Relaxed structures from a DFT study of these cases:
- N in place of one Ta atom 0.6 Å below the N-terminated ε-TaN(10-11) surface
- N in place of one Ta atom 0.9 Å below the N-terminated ε-TaN(10-11) surface
- N in place of one Ta atom 3.3 Å below the N-terminated ε-TaN(10-11) surface
- N in place of one Ta atom 3.7 Å below the N-terminated ε-TaN(10-11) surface

They can include metastable forms, forms that only their symmetry keeps from distorting, and reference structures, such as a clean host or a free molecule. Many lattices were held, and may come from another functional. Learned potentials proposed many of the starting structures, and made any amorphous part.

A slab (46 N and 44 Ta atoms), relaxed in rev-vdW-DF2 with the first 33 atoms held:
90
Lattice="9.488 0 0 -3.4012 8.8574 0 0 0 25.2" pbc="T T F"
N 0.359 2.33 5.5
N 5.551 5.282 5.5
N 1.255 8.235 5.5
Ta 6.535 0.306 6.053
Ta 2.239 3.258 6.053
Ta -2.057 6.211 6.053
Ta 0.359 0.523 6.462
N 7.238 2.316 6.462
Ta 5.551 3.475 6.462
N 2.942 5.268 6.462
Ta 1.254 6.428 6.462
N -1.355 8.221 6.462
Ta 3.671 0.74 6.87
Ta -0.625 3.692 6.87
Ta 4.566 6.645 6.87
N 3.864 2.828 7.423
N -0.433 5.78 7.423
N 4.759 8.732 7.423
N 5.551 0.68 7.949
N 1.254 3.633 7.949
N 6.446 6.585 7.949
Ta 7.431 1.608 8.502
Ta 3.134 4.561 8.502
Ta -1.162 7.513 8.502
N 2.942 0.666 8.91
Ta 1.254 1.825 8.91
N -1.355 3.619 8.91
Ta 6.446 4.778 8.91
N 3.837 6.571 8.91
Ta 2.15 7.73 8.91
Ta 4.566 2.043 9.318
Ta 0.27 4.995 9.318
Ta 5.462 7.948 9.318
N -0.433 1.182 9.87
N 4.766 4.13 9.883
N 0.467 7.082 9.874
N 6.444 1.985 10.409
N 2.15 4.93 10.403
N -2.144 7.88 10.401
Ta -0.263 8.816 10.948
Ta 8.323 2.919 10.957
Ta 4.035 5.864 10.956
Ta 6.443 0.175 11.352
N 3.843 1.971 11.363
Ta 2.156 3.122 11.351
N -0.463 4.927 11.367
Ta -2.149 6.079 11.365
N 4.727 7.879 11.356
Ta 0.273 0.394 11.753
Ta 5.473 3.363 11.806
Ta 1.164 6.295 11.773
N 0.469 2.489 12.313
N 1.364 8.382 12.316
N 5.669 5.442 12.354
N 2.16 0.314 12.841
N 3.04 6.229 12.842
N 7.347 3.3 12.875
Ta 4.044 1.264 13.405
Ta -0.268 4.209 13.434
Ta 4.923 7.177 13.407
N 9.034 0.314 13.753
Ta 7.368 1.475 13.803
N 4.747 3.284 13.832
Ta 3.044 4.42 13.8
N 0.428 6.212 13.805
Ta -1.272 7.377 13.842
Ta 1.171 1.669 14.198
Ta 2.059 7.588 14.224
Ta 6.388 4.715 14.352
N 5.668 0.821 14.75
N 6.513 6.768 14.727
N 1.362 3.761 14.755
N 3.051 1.58 15.266
N -1.198 4.523 15.344
N 3.956 7.49 15.355
Ta 0.712 5.556 15.837
Ta 5.932 8.501 15.838
Ta 4.929 2.611 15.898
Ta 8.21 2.683 16.187
N 5.447 4.527 16.226
Ta 3.848 5.602 16.199
Ta -0.384 8.635 16.234
N 0.452 1.619 16.252
N 1.328 7.536 16.284
Ta 6.343 0.138 16.549
Ta 2.079 3.02 16.557
N 6.548 2.019 17.105
N 2.207 4.909 17.136
N -1.955 7.967 17.268
N 6.422 7.561 17.677

A slab (46 N and 44 Ta atoms), relaxed in rev-vdW-DF2 with the first 33 atoms held:
90
Lattice="9.488 0 0 -3.4012 8.8574 0 0 0 25.2" pbc="T T F"
N 0.359 2.33 5.5
N 5.551 5.282 5.5
N 1.255 8.235 5.5
Ta 6.535 0.306 6.053
Ta 2.239 3.258 6.053
Ta -2.057 6.211 6.053
Ta 0.359 0.523 6.462
N 7.238 2.316 6.462
Ta 5.551 3.475 6.462
N 2.942 5.268 6.462
Ta 1.254 6.428 6.462
N -1.355 8.221 6.462
Ta 3.671 0.74 6.87
Ta -0.625 3.692 6.87
Ta 4.566 6.645 6.87
N 3.864 2.828 7.423
N -0.433 5.78 7.423
N 4.759 8.732 7.423
N 5.551 0.68 7.949
N 1.254 3.633 7.949
N 6.446 6.585 7.949
Ta 7.431 1.608 8.502
Ta 3.134 4.561 8.502
Ta -1.162 7.513 8.502
N 2.942 0.666 8.91
Ta 1.254 1.825 8.91
N -1.355 3.619 8.91
Ta 6.446 4.778 8.91
N 3.837 6.571 8.91
Ta 2.15 7.73 8.91
Ta 4.566 2.043 9.318
Ta 0.27 4.995 9.318
Ta 5.462 7.948 9.318
N -0.43 1.18 9.873
N 4.766 4.129 9.884
N 0.466 7.085 9.869
N 6.442 1.987 10.407
N 2.154 4.928 10.398
N -2.145 7.877 10.403
Ta 8.322 2.916 10.951
Ta 4.041 5.87 10.954
Ta -0.27 8.812 10.961
Ta 6.438 0.177 11.348
Ta 2.159 3.119 11.349
N 3.84 1.963 11.373
N -0.459 4.928 11.355
Ta -2.147 6.078 11.371
N 4.727 7.885 11.35
Ta 0.28 0.388 11.766
Ta 5.466 3.359 11.81
Ta 1.176 6.3 11.758
N 0.47 2.482 12.301
N 1.363 8.385 12.316
N 5.662 5.445 12.355
N 3.05 6.236 12.83
N 2.155 0.296 12.872
N 7.34 3.298 12.86
Ta 4.02 1.243 13.435
Ta -0.269 4.204 13.406
Ta 4.926 7.198 13.406
N 0.468 6.197 13.75
N 9.029 0.337 13.795
Ta 7.342 1.476 13.792
N 4.732 3.283 13.835
Ta 3.042 4.427 13.787
Ta -1.266 7.336 13.9
Ta 1.163 1.693 14.195
Ta 2.081 7.593 14.225
Ta 6.364 4.733 14.354
N 1.364 3.772 14.737
N 6.449 6.793 14.746
N 5.658 0.821 14.751
N -1.243 4.428 15.25
N 3.023 1.562 15.308
N 3.963 7.507 15.297
Ta 0.682 5.618 15.815
Ta 4.89 2.638 15.918
N -0.839 6.786 15.886
Ta 5.97 8.581 15.964
N 0.34 1.78 16.15
Ta 8.084 2.703 16.177
N 5.399 4.554 16.228
Ta 3.787 5.633 16.198
N 1.549 7.58 16.441
Ta -0.406 8.596 16.401
Ta 6.407 0.121 16.548
Ta 2.042 3.031 16.557
N 6.439 2.017 17.145
N 2.168 4.89 17.152
N -2.105 8.554 17.307

A slab (46 N and 44 Ta atoms), relaxed in rev-vdW-DF2 with the first 33 atoms held:
90
Lattice="9.488 0 0 -3.4012 8.8574 0 0 0 25.2" pbc="T T F"
N 0.359 2.33 5.5
N 5.551 5.282 5.5
N 1.255 8.235 5.5
Ta 6.535 0.306 6.053
Ta 2.239 3.258 6.053
Ta -2.057 6.211 6.053
Ta 0.359 0.523 6.462
N 7.238 2.316 6.462
Ta 5.551 3.475 6.462
N 2.942 5.268 6.462
Ta 1.254 6.428 6.462
N -1.355 8.221 6.462
Ta 3.671 0.74 6.87
Ta -0.625 3.692 6.87
Ta 4.566 6.645 6.87
N 3.864 2.828 7.423
N -0.433 5.78 7.423
N 4.759 8.732 7.423
N 5.551 0.68 7.949
N 1.254 3.633 7.949
N 6.446 6.585 7.949
Ta 7.431 1.608 8.502
Ta 3.134 4.561 8.502
Ta -1.162 7.513 8.502
N 2.942 0.666 8.91
Ta 1.254 1.825 8.91
N -1.355 3.619 8.91
Ta 6.446 4.778 8.91
N 3.837 6.571 8.91
Ta 2.15 7.73 8.91
Ta 4.566 2.043 9.318
Ta 0.27 4.995 9.318
Ta 5.462 7.948 9.318
N -0.431 1.182 9.872
N 4.767 4.128 9.881
N 0.463 7.083 9.867
N 6.446 1.984 10.411
N 2.151 4.928 10.4
N -2.146 7.88 10.401
Ta -0.27 8.819 10.947
Ta 8.325 2.916 10.962
Ta 4.039 5.862 10.955
N 4.734 7.877 11.346
Ta 6.445 0.171 11.351
N 3.842 1.976 11.362
Ta 2.156 3.127 11.367
N -0.465 4.918 11.364
Ta -2.149 6.078 11.365
Ta 0.273 0.396 11.768
Ta 5.48 3.364 11.81
Ta 1.156 6.29 11.757
N 0.47 2.481 12.328
N 1.347 8.386 12.288
N 5.673 5.44 12.355
N 2.155 0.317 12.841
N 3.03 6.228 12.813
N 7.349 3.294 12.882
Ta 4.033 1.266 13.408
Ta -0.268 4.201 13.44
Ta 4.926 7.189 13.396
N 9.04 0.306 13.803
Ta 7.357 1.464 13.809
N 4.754 3.293 13.843
Ta 3.054 4.424 13.792
N 0.406 6.199 13.784
Ta -1.273 7.378 13.823
Ta 1.151 1.654 14.228
Ta 2.015 7.593 14.172
Ta 6.403 4.714 14.372
N 5.648 0.808 14.749
N 1.385 3.771 14.758
N 6.498 6.784 14.775
N 3.834 7.49 15.094
N 3.046 1.598 15.262
N -1.179 4.53 15.365
Ta 0.764 5.53 15.829
Ta 4.97 2.591 15.891
Ta 6.141 8.319 16.149
N 0.416 1.613 16.239
Ta 8.186 2.67 16.179
N 5.472 4.523 16.243
Ta -0.312 8.61 16.202
Ta 3.969 5.766 16.297
N 1.389 7.515 16.281
Ta 2.118 3.046 16.562
Ta 3.107 8.775 16.588
N 6.577 1.905 17.072
N 2.3 4.935 17.11
N -1.799 8.009 17.22
N 4.576 7.661 17.365

A slab (46 N and 44 Ta atoms), relaxed in rev-vdW-DF2 with the first 33 atoms held:
90
Lattice="9.488 0 0 -3.4012 8.8574 0 0 0 25.2" pbc="T T F"
N 0.359 2.33 5.5
N 5.551 5.282 5.5
N 1.255 8.235 5.5
Ta 6.535 0.306 6.053
Ta 2.239 3.258 6.053
Ta -2.057 6.211 6.053
Ta 0.359 0.523 6.462
N 7.238 2.316 6.462
Ta 5.551 3.475 6.462
N 2.942 5.268 6.462
Ta 1.254 6.428 6.462
N -1.355 8.221 6.462
Ta 3.671 0.74 6.87
Ta -0.625 3.692 6.87
Ta 4.566 6.645 6.87
N 3.864 2.828 7.423
N -0.433 5.78 7.423
N 4.759 8.732 7.423
N 5.551 0.68 7.949
N 1.254 3.633 7.949
N 6.446 6.585 7.949
Ta 7.431 1.608 8.502
Ta 3.134 4.561 8.502
Ta -1.162 7.513 8.502
N 2.942 0.666 8.91
Ta 1.254 1.825 8.91
N -1.355 3.619 8.91
Ta 6.446 4.778 8.91
N 3.837 6.571 8.91
Ta 2.15 7.73 8.91
Ta 4.566 2.043 9.318
Ta 0.27 4.995 9.318
Ta 5.462 7.948 9.318
N -0.429 1.18 9.875
N 4.762 4.133 9.875
N 0.468 7.084 9.882
N 6.444 1.981 10.404
N 2.15 4.931 10.41
N -2.141 7.889 10.405
Ta 8.328 2.918 10.948
Ta 4.031 5.868 10.951
Ta -0.264 8.824 10.956
Ta 6.44 0.171 11.351
N 3.839 1.972 11.369
Ta 2.153 3.124 11.36
N -0.449 4.922 11.373
Ta -2.127 6.095 11.385
N 4.73 7.88 11.361
Ta 0.279 0.4 11.767
Ta 5.466 3.355 11.769
Ta 1.169 6.294 11.786
N 0.47 2.488 12.317
N 5.66 5.443 12.316
N 1.359 8.385 12.313
N 7.344 3.287 12.84
N 2.161 0.322 12.887
N 3.058 6.221 12.857
Ta 4.045 1.254 13.421
Ta -0.265 4.213 13.429
Ta 4.954 7.177 13.401
N 9.028 0.327 13.77
Ta 7.34 1.476 13.799
N 4.754 3.277 13.808
Ta 3.035 4.415 13.84
N 0.444 6.222 13.841
Ta -1.24 7.371 13.808
Ta 1.126 1.692 14.236
Ta 6.368 4.669 14.21
Ta 2.071 7.577 14.226
N 5.642 0.82 14.757
N 1.306 3.782 14.793
N 6.56 6.759 14.78
N 3.077 1.648 15.335
N -1.27 4.527 15.28
N 3.981 7.518 15.256
Ta 4.982 2.664 15.861
Ta 0.624 5.622 15.937
Ta 5.805 8.57 15.949
Ta 8.123 2.682 16.206
Ta 3.756 5.675 16.233
N 0.393 1.646 16.277
N 5.576 4.67 16.287
N 1.614 7.391 16.361
Ta 6.346 0.062 16.523
Ta 2.029 3.008 16.574
Ta -2.3 6.035 16.59
N 3.452 1.523 16.749
N 6.487 1.989 17.129
N 2.194 4.888 17.182
N 6.381 7.531 17.469

A slab (46 N and 44 Ta atoms), relaxed in rev-vdW-DF2 with the first 33 atoms held:
90
Lattice="9.488 0 0 -3.4012 8.8574 0 0 0 25.2" pbc="T T F"
N 0.359 2.33 5.5
N 5.551 5.282 5.5
N 1.255 8.235 5.5
Ta 6.535 0.306 6.053
Ta 2.239 3.258 6.053
Ta -2.057 6.211 6.053
Ta 0.359 0.523 6.462
N 7.238 2.316 6.462
Ta 5.551 3.475 6.462
N 2.942 5.268 6.462
Ta 1.254 6.428 6.462
N -1.355 8.221 6.462
Ta 3.671 0.74 6.87
Ta -0.625 3.692 6.87
Ta 4.566 6.645 6.87
N 3.864 2.828 7.423
N -0.433 5.78 7.423
N 4.759 8.732 7.423
N 5.551 0.68 7.949
N 1.254 3.633 7.949
N 6.446 6.585 7.949
Ta 7.431 1.608 8.502
Ta 3.134 4.561 8.502
Ta -1.162 7.513 8.502
N 2.942 0.666 8.91
Ta 1.254 1.825 8.91
N -1.355 3.619 8.91
Ta 6.446 4.778 8.91
N 3.837 6.571 8.91
Ta 2.15 7.73 8.91
Ta 4.566 2.043 9.318
Ta 0.27 4.995 9.318
Ta 5.462 7.948 9.318
N -0.427 1.182 9.877
N 4.763 4.129 9.874
N 0.466 7.083 9.881
N 6.447 1.98 10.404
N 2.147 4.933 10.406
N -2.142 7.887 10.409
Ta 4.032 5.866 10.937
Ta 8.333 2.921 10.958
Ta -0.268 8.82 10.958
Ta 6.438 0.172 11.35
N 4.733 7.883 11.345
N 3.834 1.97 11.371
Ta 2.154 3.13 11.365
N -0.453 4.926 11.389
Ta -2.123 6.096 11.39
Ta 0.293 0.404 11.766
Ta 5.468 3.348 11.77
Ta 1.16 6.298 11.781
N 0.475 2.495 12.333
N 5.667 5.433 12.309
N 1.353 8.382 12.304
N 3.058 6.23 12.828
N 2.164 0.302 12.899
N 7.347 3.276 12.853
Ta 4.025 1.261 13.428
Ta 4.952 7.17 13.358
Ta -0.273 4.209 13.467
N 9.048 0.319 13.762
Ta 7.348 1.46 13.801
N 4.732 3.285 13.798
Ta 3.035 4.441 13.814
N 0.442 6.217 13.834
Ta -1.232 7.39 13.92
Ta 1.173 1.704 14.236
Ta 6.355 4.634 14.221
Ta 2.088 7.58 14.206
N 5.624 0.813 14.743
N 6.502 6.717 14.74
N 1.337 3.806 14.796
N 3.977 7.562 15.144
N 3.046 1.68 15.278
N -1.304 4.456 15.345
Ta 4.886 2.645 15.838
Ta 0.74 5.729 15.934
Ta 5.748 8.608 15.866
Ta 8.119 2.653 16.21
N 5.511 4.574 16.243
N 0.413 1.614 16.318
Ta 3.815 5.771 16.291
N -0.838 6.91 16.312
N 1.823 7.383 16.442
Ta 6.44 0.092 16.472
Ta 2.098 3.054 16.531
Ta 6.932 6.065 16.615
N 6.434 2.01 17.116
N 2.247 4.907 17.202
N 5.466 7.166 17.306

A slab (46 N and 44 Ta atoms), relaxed in rev-vdW-DF2 with the first 33 atoms held:
90
Lattice="9.488 0 0 -3.4012 8.8574 0 0 0 25.2" pbc="T T F"
N 0.359 2.33 5.5
N 5.551 5.282 5.5
N 1.255 8.235 5.5
Ta 6.535 0.306 6.053
Ta 2.239 3.258 6.053
Ta -2.057 6.211 6.053
Ta 0.359 0.523 6.462
N 7.238 2.316 6.462
Ta 5.551 3.475 6.462
N 2.942 5.268 6.462
Ta 1.254 6.428 6.462
N -1.355 8.221 6.462
Ta 3.671 0.74 6.87
Ta -0.625 3.692 6.87
Ta 4.566 6.645 6.87
N 3.864 2.828 7.423
N -0.433 5.78 7.423
N 4.759 8.732 7.423
N 5.551 0.68 7.949
N 1.254 3.633 7.949
N 6.446 6.585 7.949
Ta 7.431 1.608 8.502
Ta 3.134 4.561 8.502
Ta -1.162 7.513 8.502
N 2.942 0.666 8.91
Ta 1.254 1.825 8.91
N -1.355 3.619 8.91
Ta 6.446 4.778 8.91
N 3.837 6.571 8.91
Ta 2.15 7.73 8.91
Ta 4.566 2.043 9.318
Ta 0.27 4.995 9.318
Ta 5.462 7.948 9.318
N -0.437 1.185 9.87
N 4.762 4.125 9.876
N 0.467 7.079 9.868
N 6.443 1.978 10.403
N 2.153 4.913 10.41
N -2.147 7.888 10.414
Ta 8.315 2.929 10.948
Ta 4.04 5.865 10.947
Ta -0.273 8.824 10.963
Ta 6.443 0.167 11.349
Ta -2.159 6.072 11.329
N 3.863 1.964 11.368
Ta 2.152 3.095 11.362
N -0.466 4.938 11.38
N 4.727 7.874 11.351
Ta 0.266 0.418 11.766
Ta 5.455 3.341 11.786
Ta 1.182 6.285 11.782
N 0.43 2.519 12.309
N 5.673 5.445 12.322
N 1.363 8.365 12.29
N 2.101 0.478 12.75
N 7.325 3.284 12.835
N 3.079 6.237 12.829
Ta -0.269 4.216 13.43
Ta 4.943 7.169 13.412
Ta 3.967 1.216 13.451
N 9.047 0.312 13.795
Ta 7.364 1.484 13.794
N 4.722 3.25 13.823
Ta 3.04 4.432 13.808
N 0.577 6.039 13.788
Ta 1.157 1.702 14.172
Ta 6.336 4.641 14.235
Ta 2.019 7.538 14.252
N 0.07 8.276 14.498
N 5.68 0.835 14.758
N 1.363 3.74 14.765
N 6.517 6.722 14.793
N 2.998 1.672 15.339
N -1.259 4.577 15.31
N 3.941 7.513 15.265
Ta 4.962 2.629 15.906
Ta 0.72 5.545 15.858
Ta 5.866 8.581 15.858
Ta 8.182 2.707 16.205
Ta 3.865 5.658 16.22
N 0.427 1.665 16.285
N 5.59 4.609 16.29
Ta -0.174 8.599 16.297
Ta 6.417 0.123 16.536
Ta -2.228 6.085 16.463
N 1.553 7.485 16.503
Ta 2.04 3.042 16.574
N -2.012 7.984 16.987
N 6.542 2.038 17.117
N 2.244 4.929 17.131

A slab (46 N and 44 Ta atoms), relaxed in rev-vdW-DF2 with the first 33 atoms held:
90
Lattice="9.488 0 0 -3.4012 8.8574 0 0 0 25.2" pbc="T T F"
N 0.359 2.33 5.5
N 5.551 5.282 5.5
N 1.255 8.235 5.5
Ta 6.535 0.306 6.053
Ta 2.239 3.258 6.053
Ta -2.057 6.211 6.053
Ta 0.359 0.523 6.462
N 7.238 2.316 6.462
Ta 5.551 3.475 6.462
N 2.942 5.268 6.462
Ta 1.254 6.428 6.462
N -1.355 8.221 6.462
Ta 3.671 0.74 6.87
Ta -0.625 3.692 6.87
Ta 4.566 6.645 6.87
N 3.864 2.828 7.423
N -0.433 5.78 7.423
N 4.759 8.732 7.423
N 5.551 0.68 7.949
N 1.254 3.633 7.949
N 6.446 6.585 7.949
Ta 7.431 1.608 8.502
Ta 3.134 4.561 8.502
Ta -1.162 7.513 8.502
N 2.942 0.666 8.91
Ta 1.254 1.825 8.91
N -1.355 3.619 8.91
Ta 6.446 4.778 8.91
N 3.837 6.571 8.91
Ta 2.15 7.73 8.91
Ta 4.566 2.043 9.318
Ta 0.27 4.995 9.318
Ta 5.462 7.948 9.318
N -0.431 1.178 9.876
N 4.762 4.133 9.872
N 0.465 7.071 9.866
N 6.448 1.973 10.401
N 2.144 4.915 10.414
N -2.143 7.881 10.416
Ta -0.266 8.834 10.942
Ta 8.324 2.917 10.956
Ta 4.027 5.865 10.955
N 3.861 1.995 11.337
Ta -2.161 6.069 11.338
Ta 6.431 0.163 11.36
Ta 2.137 3.098 11.363
N -0.477 4.935 11.386
N 4.722 7.872 11.363
Ta 0.274 0.4 11.777
Ta 5.475 3.357 11.763
Ta 1.155 6.289 11.794
N 0.436 2.495 12.337
N 5.666 5.441 12.338
N 1.331 8.377 12.325
N 2.175 0.46 12.721
N 7.335 3.276 12.845
N 3.05 6.222 12.846
Ta 3.998 1.285 13.366
Ta -0.275 4.221 13.443
Ta 4.921 7.152 13.443
N 8.997 0.294 13.782
Ta 7.331 1.462 13.793
N 4.719 3.254 13.788
Ta 3.033 4.417 13.812
N 0.44 6.203 13.831
Ta 1.191 1.633 14.212
Ta 2.032 7.571 14.197
Ta 6.317 4.598 14.252
N 5.631 0.804 14.728
N 1.338 3.752 14.77
N 6.38 6.587 14.912
N -1.75 8.62 15.019
N 3.098 1.66 15.296
N -1.273 4.553 15.336
N 3.886 7.492 15.31
Ta 0.628 5.629 15.837
Ta 4.936 2.594 15.873
Ta 5.875 8.466 15.897
Ta 8.135 2.67 16.229
Ta 3.858 5.609 16.205
N 1.219 7.63 16.206
N 0.38 1.693 16.327
N 5.555 4.502 16.339
Ta 6.293 0.094 16.546
Ta -0.635 8.55 16.496
Ta 2.076 3.048 16.559
Ta 7.133 5.928 16.587
N 6.492 1.948 17.142
N 2.185 4.974 17.094
N -2.267 7.762 17.387

A slab (46 N and 44 Ta atoms), relaxed in rev-vdW-DF2 with the first 33 atoms held:
90
Lattice="9.488 0 0 -3.4012 8.8574 0 0 0 25.2" pbc="T T F"
N 0.359 2.33 5.5
N 5.551 5.282 5.5
N 1.255 8.235 5.5
Ta 6.535 0.306 6.053
Ta 2.239 3.258 6.053
Ta -2.057 6.211 6.053
Ta 0.359 0.523 6.462
N 7.238 2.316 6.462
Ta 5.551 3.475 6.462
N 2.942 5.268 6.462
Ta 1.254 6.428 6.462
N -1.355 8.221 6.462
Ta 3.671 0.74 6.87
Ta -0.625 3.692 6.87
Ta 4.566 6.645 6.87
N 3.864 2.828 7.423
N -0.433 5.78 7.423
N 4.759 8.732 7.423
N 5.551 0.68 7.949
N 1.254 3.633 7.949
N 6.446 6.585 7.949
Ta 7.431 1.608 8.502
Ta 3.134 4.561 8.502
Ta -1.162 7.513 8.502
N 2.942 0.666 8.91
Ta 1.254 1.825 8.91
N -1.355 3.619 8.91
Ta 6.446 4.778 8.91
N 3.837 6.571 8.91
Ta 2.15 7.73 8.91
Ta 4.566 2.043 9.318
Ta 0.27 4.995 9.318
Ta 5.462 7.948 9.318
N -0.441 1.183 9.86
N 4.765 4.132 9.875
N 0.471 7.087 9.887
N 6.44 1.976 10.413
N 2.151 4.912 10.401
N -2.149 7.883 10.396
Ta 8.321 2.919 10.946
Ta 4.028 5.855 10.955
Ta -0.241 8.851 11.024
N 3.861 1.97 11.306
Ta 2.182 3.096 11.35
Ta 6.418 0.161 11.36
N -0.459 4.921 11.369
Ta -2.145 6.076 11.35
N 4.705 7.864 11.359
Ta 0.229 0.385 11.751
Ta 5.421 3.311 11.801
Ta 1.186 6.282 11.789
N 0.469 2.485 12.3
N 5.663 5.433 12.312
N 1.384 8.313 12.281
N 2.028 0.329 12.753
N 7.352 3.281 12.834
N 3.057 6.237 12.869
Ta -0.234 4.213 13.418
Ta 4.921 7.16 13.422
N 9.031 0.307 13.8
Ta 7.384 1.481 13.817
N 4.812 3.275 13.809
Ta 3.116 4.398 13.787
Ta -1.259 7.434 13.781
N 0.446 6.234 13.865
Ta 1.187 1.647 14.151
Ta 6.383 4.646 14.203
Ta 2.007 7.719 14.243
N 1.423 3.72 14.732
N 6.57 6.732 14.748
N 0.114 8.787 14.661
N 5.813 0.806 14.876
N 3.213 1.294 15.114
N -1.212 4.54 15.318
N 3.959 7.488 15.303
Ta 4.993 2.544 15.772
Ta 0.732 5.542 15.915
Ta 5.913 8.509 15.888
N 0.501 1.621 16.235
Ta 8.25 2.675 16.213
N 5.63 4.605 16.247
Ta 3.903 5.632 16.204
Ta 2.166 2.955 16.496
Ta -2.222 5.99 16.546
N 1.505 7.485 16.512
Ta 6.468 0.098 16.622
Ta -0.279 8.469 16.57
N 6.604 2.021 17.11
N 2.305 4.814 17.108
N -2.082 7.861 17.197

A slab (46 N and 44 Ta atoms), relaxed in rev-vdW-DF2 with the first 33 atoms held:
90
Lattice="9.488 0 0 -3.4012 8.8574 0 0 0 25.2" pbc="T T F"
N 0.359 2.33 5.5
N 5.551 5.282 5.5
N 1.255 8.235 5.5
Ta 6.535 0.306 6.053
Ta 2.239 3.258 6.053
Ta -2.057 6.211 6.053
Ta 0.359 0.523 6.462
N 7.238 2.316 6.462
Ta 5.551 3.475 6.462
N 2.942 5.268 6.462
Ta 1.254 6.428 6.462
N -1.355 8.221 6.462
Ta 3.671 0.74 6.87
Ta -0.625 3.692 6.87
Ta 4.566 6.645 6.87
N 3.864 2.828 7.423
N -0.433 5.78 7.423
N 4.759 8.732 7.423
N 5.551 0.68 7.949
N 1.254 3.633 7.949
N 6.446 6.585 7.949
Ta 7.431 1.608 8.502
Ta 3.134 4.561 8.502
Ta -1.162 7.513 8.502
N 2.942 0.666 8.91
Ta 1.254 1.825 8.91
N -1.355 3.619 8.91
Ta 6.446 4.778 8.91
N 3.837 6.571 8.91
Ta 2.15 7.73 8.91
Ta 4.566 2.043 9.318
Ta 0.27 4.995 9.318
Ta 5.462 7.948 9.318
N -0.444 1.184 9.86
N 4.767 4.132 9.877
N 0.471 7.084 9.882
N 6.438 1.974 10.419
N 2.157 4.91 10.405
N -2.153 7.887 10.387
Ta 8.317 2.919 10.946
Ta 4.03 5.853 10.959
Ta -0.238 8.852 11.007
N 3.861 1.972 11.301
Ta -2.148 6.078 11.346
Ta 6.41 0.162 11.377
Ta 2.179 3.093 11.358
N -0.462 4.928 11.361
N 4.703 7.865 11.358
Ta 0.227 0.389 11.746
Ta 5.42 3.307 11.813
Ta 1.189 6.285 11.782
N 0.454 2.496 12.3
N 5.661 5.43 12.318
N 1.364 8.324 12.336
N 2.047 0.349 12.677
N 7.347 3.285 12.838
N 3.066 6.213 12.878
Ta -0.244 4.228 13.415
Ta 4.943 7.167 13.415
Ta -1.234 7.442 13.748
N 9.052 0.321 13.834
Ta 7.362 1.49 13.833
N 4.814 3.249 13.844
Ta 3.103 4.372 13.825
N 0.456 6.27 13.837
Ta 1.214 1.647 14.143
Ta 6.391 4.656 14.21
Ta 2.097 7.665 14.203
N 1.366 3.754 14.745
N 6.604 6.78 14.768
N 5.723 0.813 14.853
N 2.552 0.244 14.961
N -1.215 4.571 15.312
N 3.969 7.488 15.275
Ta 5.017 2.563 15.81
Ta 0.711 5.59 15.881
Ta 5.842 8.546 15.931
N 0.452 1.646 16.24
Ta 8.217 2.699 16.197
Ta 3.906 5.648 16.214
N 5.648 4.585 16.277
N 1.408 7.569 16.327
Ta 6.519 0.093 16.609
Ta 2.092 2.953 16.579
Ta -2.212 6.03 16.561
Ta -0.327 8.577 16.698
N 3.567 1.687 17.084
N 6.607 1.993 17.125
N 2.299 4.885 17.09
N -2.126 7.862 17.28
